Relaxed structures from a DFT study of the aqueous cleavage of the In-O bond of In(OH)2(H2O)-OIn(OH)2(H2O) (a cluster model of In2O3) by NH2OH (by its O); 3 further explicit waters

They can include metastable forms and fragments. Learned potentials proposed many of the starting structures.

The reactants' complex (17 H, 2 In, 1 N and 11 O atoms, singlet), relaxed in B3LYP-D4 in a continuum of water:
31
pbc="F F F"
O -0.06 -0.999 -1.829
In 1.144 -1.367 -0.143
O 2.636 -2.783 0.029
O -0.432 -2.338 0.986
O 0.951 0.29 1.205
In 0.391 2.218 0.54
O 0.578 3.6 2.041
O 1.654 2.322 -1.114
O -1.557 2.068 -0.178
O -2.665 -1.255 0.458
N -2.44 -0.452 -0.67
O -0.618 1.514 -2.817
O 2.73 -0.039 -1.145
O -0.44 -0.964 3.275
H 0.019 -1.711 -2.481
H 2.307 -3.52 0.565
H -0.451 -3.297 0.851
H -1.759 -1.721 0.667
H 1.519 3.756 2.214
H 1.062 2.244 -1.888
H -1.592 -0.791 -1.223
H -2.13 2.767 0.171
H 0.48 0.005 2.022
H -3.278 -0.484 -1.263
H -2.23 0.551 -0.394
H -1.1 1.847 -2.032
H -0.358 0.599 -2.546
H 3.557 -0.017 -0.639
H 2.374 0.919 -1.15
H 0.163 -1.323 3.943
H -0.456 -1.638 2.543

The products' complex (17 H, 2 In, 1 N and 11 O atoms, singlet), relaxed in B3LYP-D4 in a continuum of water:
31
pbc="F F F"
O -2.008 0.134 1.35
In -1.481 -1.749 0.579
O 0.308 -2.115 1.581
O -2.967 -3.16 0.788
O -1.034 -1.541 -1.448
In 1.585 1.183 -0.166
O 1.402 0.235 1.837
O 2.857 2.596 0.626
O 1.502 1.513 -2.271
O 2.104 -0.843 -0.699
N 1.626 -1.21 -1.961
O -1.143 0.973 -2.571
O -0.543 1.762 -0.045
O -0.607 1.195 3.381
H -1.12 1.166 0.541
H 0.124 -2.505 2.449
H -3.175 -3.265 1.729
H -2.954 0.317 1.251
H 0.768 0.707 2.439
H 1.015 -0.702 1.757
H -0.176 1.178 -2.662
H 1.829 2.396 -2.499
H -0.746 2.153 3.359
H 0.598 -1.462 -1.885
H 2.163 -2.012 -2.314
H -1.497 -2.217 -1.965
H -1.163 0.044 -2.23
H 1.725 -0.411 -2.617
H -0.91 1.62 -0.959
H 3.153 3.193 -0.077
H -1.237 0.825 2.706

An intermediate (17 H, 2 In, 1 N and 11 O atoms, singlet), relaxed in B3LYP-D4 in a continuum of water:
31
pbc="F F F"
O -2.207 -0.444 1.633
In -1.732 -2.19 0.6
O -0.067 -2.946 1.587
O -3.357 -3.329 0.103
O -0.684 -1.373 -1.057
In 0.737 0.287 -0.777
O 1.285 -0.698 1.194
O 1.851 1.996 -0.165
O 2.217 -0.756 -1.916
O 0.067 1.115 -2.726
N 0.908 0.667 -3.749
O -0.136 0.577 3.127
O -1.095 1.372 0.052
O 0.369 2.964 1.739
H -0.774 2.079 0.66
H 0.232 -3.768 1.168
H -3.057 -4.209 -0.174
H -3.147 -0.384 1.863
H 0.871 -0.193 1.946
H 0.91 -1.623 1.304
H -0.962 0.243 2.698
H 3.1 -0.429 -1.69
H 0.397 3.93 1.802
H 1.639 0.028 -3.313
H 1.374 1.458 -4.217
H -1.269 -1.169 -1.804
H -0.032 1.495 2.797
H 0.375 0.147 -4.461
H -1.612 0.74 0.637
H 2.744 1.724 0.093
H 1.056 2.686 1.048

An intermediate (17 H, 2 In, 1 N and 11 O atoms, singlet), relaxed in B3LYP-D4 in a continuum of water:
31
pbc="F F F"
O 1.3 -0.133 2.992
In -0.323 -1.317 2.471
O -1.898 0.044 2.603
O -0.454 -3.146 3.378
O -0.018 -1.409 0.377
In 0.137 0.401 -0.825
O 1.717 1.004 0.67
O 0.431 2.303 -1.706
O -1.607 1.254 0.344
O 1.332 -1.205 -3.217
N 1.865 -0.599 -2.05
O -1.931 -2.731 -1.194
O -1.038 -0.539 -2.37
O 1.308 3.691 0.351
H 2.051 -0.67 3.287
H -2.753 -0.407 2.683
H 1.61 0.605 1.594
H -1.289 -3.567 3.118
H 1.701 1.989 0.759
H -0.382 2.595 -2.144
H -1.494 2.201 0.52
H -1.777 0.807 1.249
H 0.345 -1.034 -3.116
H 2.574 0.076 -2.355
H 2.356 -1.329 -1.523
H -2.818 -2.598 -0.829
H -1.738 -1.905 -1.725
H -1.552 0.103 -2.881
H -0.675 -2.004 -0.05
H 2.072 4.225 0.087
H 0.947 3.295 -0.501

An intermediate (17 H, 2 In, 1 N and 11 O atoms, singlet), relaxed in B3LYP-D4 in a continuum of water:
31
pbc="F F F"
O -2.899 -0.904 0.892
In -1.327 -0.059 2.333
O -2.682 0.382 3.795
O -0.458 -1.922 1.921
O -0.876 1.316 0.779
In 0.873 0.883 -0.531
O -0.305 0.895 -2.306
O 1.644 2.84 -0.574
O 2.041 0.31 1.154
O 0.074 -1.389 -0.533
N -1.219 -1.54 -1.144
O 0.632 0.633 3.238
O 2.58 -0.038 -1.832
O 1.326 0.141 -4.198
H -3.532 -0.233 0.59
H -2.233 0.845 4.52
H 0.359 -2.019 2.432
H -0.063 -1.669 0.443
H -0.789 1.73 -2.376
H 1.237 3.327 -1.305
H -2.382 -1.194 0.064
H 2.313 -0.618 1.092
H -0.759 2.209 1.14
H -1.187 -2.428 -1.654
H -1.236 -0.782 -1.842
H 0.946 0.064 3.96
H 1.283 0.488 2.433
H 2.788 -0.948 -1.566
H 2.255 -0.095 -2.773
H 0.6 0.461 -3.575
H 0.996 -0.687 -4.578
